Relaxed structures: Fm-3m Al(110) on P4/mmm MnIr(110)

4 cells of Al(110) on 3 of MnIr(110), with [001] along [1-10]; the film is strained by −3.0% and −4.0% in the plane and +3.8% along its normal. The learned potential PET-MAD placed the film on the substrate, for up to three pairs of terminations. DFT then relaxed up to 6 Å on each side of the interface, with the rest of the substrate held and the rest of the film rigid, and the same atoms of each slab alone.

The interface (Al36Ir18Mn18), relaxed in r2SCAN+rVV10:
72
Lattice="0 3.8584 0 -10.7946 0 0 0 0 38.4" pbc="T T F"
Ir -8.995 0 7.34
Ir -5.397 0 7.34
Ir -1.799 0 7.34
Mn -7.196 1.929 7.34
Mn -3.598 1.929 7.34
Mn 0 1.929 7.34
Mn -7.196 0 9.27
Mn -3.598 0 9.27
Mn 0 0 9.27
Ir -8.995 1.929 9.27
Ir -5.397 1.929 9.27
Ir -1.799 1.929 9.27
Ir -8.995 0 11.199
Ir -5.397 0 11.199
Ir -1.799 0 11.199
Mn -7.196 1.929 11.199
Mn -3.598 1.929 11.199
Mn 0 1.929 11.199
Mn -10.775 0 13.116
Mn -7.196 0 13.139
Mn -3.618 0 13.116
Ir -8.975 1.929 13.141
Ir -5.418 1.929 13.141
Ir -1.799 1.929 13.103
Ir -1.799 0 15.009
Mn -10.753 1.929 15.02
Mn -3.64 1.929 15.021
Ir -8.974 0 15.117
Ir -5.419 0 15.118
Mn -7.196 1.929 15.122
Ir -1.799 1.929 16.846
Mn -3.554 0 16.92
Mn -0.045 0 16.919
Mn -7.196 0 17.046
Ir -9.021 1.929 17.144
Ir -5.373 1.929 17.148
Al -3.255 1.929 18.757
Al -0.34 1.929 18.756
Al -9.153 0 18.962
Al -5.239 0 18.967
Al -7.198 1.929 18.981
Al -9.76 1.932 20.981
Al -4.612 1.932 20.986
Al -1.79 1.933 21.064
Al -8.489 0.003 22.294
Al -5.89 0.004 22.287
Al -3.158 0.003 22.434
Al -0.423 0.003 22.433
Al -9.844 1.933 23.849
Al -7.188 1.933 23.832
Al -4.534 1.933 23.848
Al -1.791 1.933 23.901
Al -8.538 0.004 25.313
Al -5.839 0.004 25.313
Al -3.14 0.004 25.313
Al -0.442 0.004 25.313
Al -9.886 1.932 26.786
Al -7.187 1.932 26.786
Al -4.489 1.932 26.786
Al -1.79 1.932 26.786
Al -8.536 0.005 28.227
Al -5.837 0.005 28.227
Al -3.138 0.005 28.227
Al -0.44 0.005 28.227
Al -9.883 1.933 29.712
Al -7.185 1.933 29.712
Al -4.486 1.933 29.712
Al -1.787 1.933 29.712
Al -8.534 0.004 31.131
Al -5.835 0.004 31.131
Al -3.137 0.004 31.131
Al -0.438 0.004 31.131

The strained slab of Fm-3m Al(110) alone (Al36), relaxed in r2SCAN+rVV10:
36
Lattice="0 3.8584 0 -10.7946 0 0 0 0 25.6" pbc="T T F"
Al -8.535 0.003 7.076
Al -5.836 0.003 7.076
Al -3.138 0.003 7.076
Al -0.439 0.003 7.076
Al -9.884 1.932 8.441
Al -7.186 1.932 8.441
Al -4.487 1.932 8.441
Al -1.788 1.932 8.441
Al -8.535 0.003 9.911
Al -5.836 0.003 9.911
Al -3.138 0.003 9.911
Al -0.439 0.003 9.911
Al -9.884 1.932 11.332
Al -7.186 1.932 11.332
Al -4.487 1.932 11.332
Al -1.789 1.932 11.332
Al -8.536 0.003 12.799
Al -5.837 0.003 12.799
Al -3.138 0.003 12.799
Al -0.44 0.003 12.799
Al -9.884 1.932 14.272
Al -7.185 1.932 14.272
Al -4.486 1.932 14.272
Al -1.788 1.932 14.272
Al -8.533 0.004 15.712
Al -5.835 0.004 15.712
Al -3.136 0.004 15.712
Al -0.437 0.004 15.712
Al -9.881 1.933 17.197
Al -7.183 1.933 17.197
Al -4.484 1.933 17.197
Al -1.785 1.933 17.197
Al -8.532 0.004 18.616
Al -5.833 0.004 18.616
Al -3.135 0.004 18.616
Al -0.436 0.004 18.616
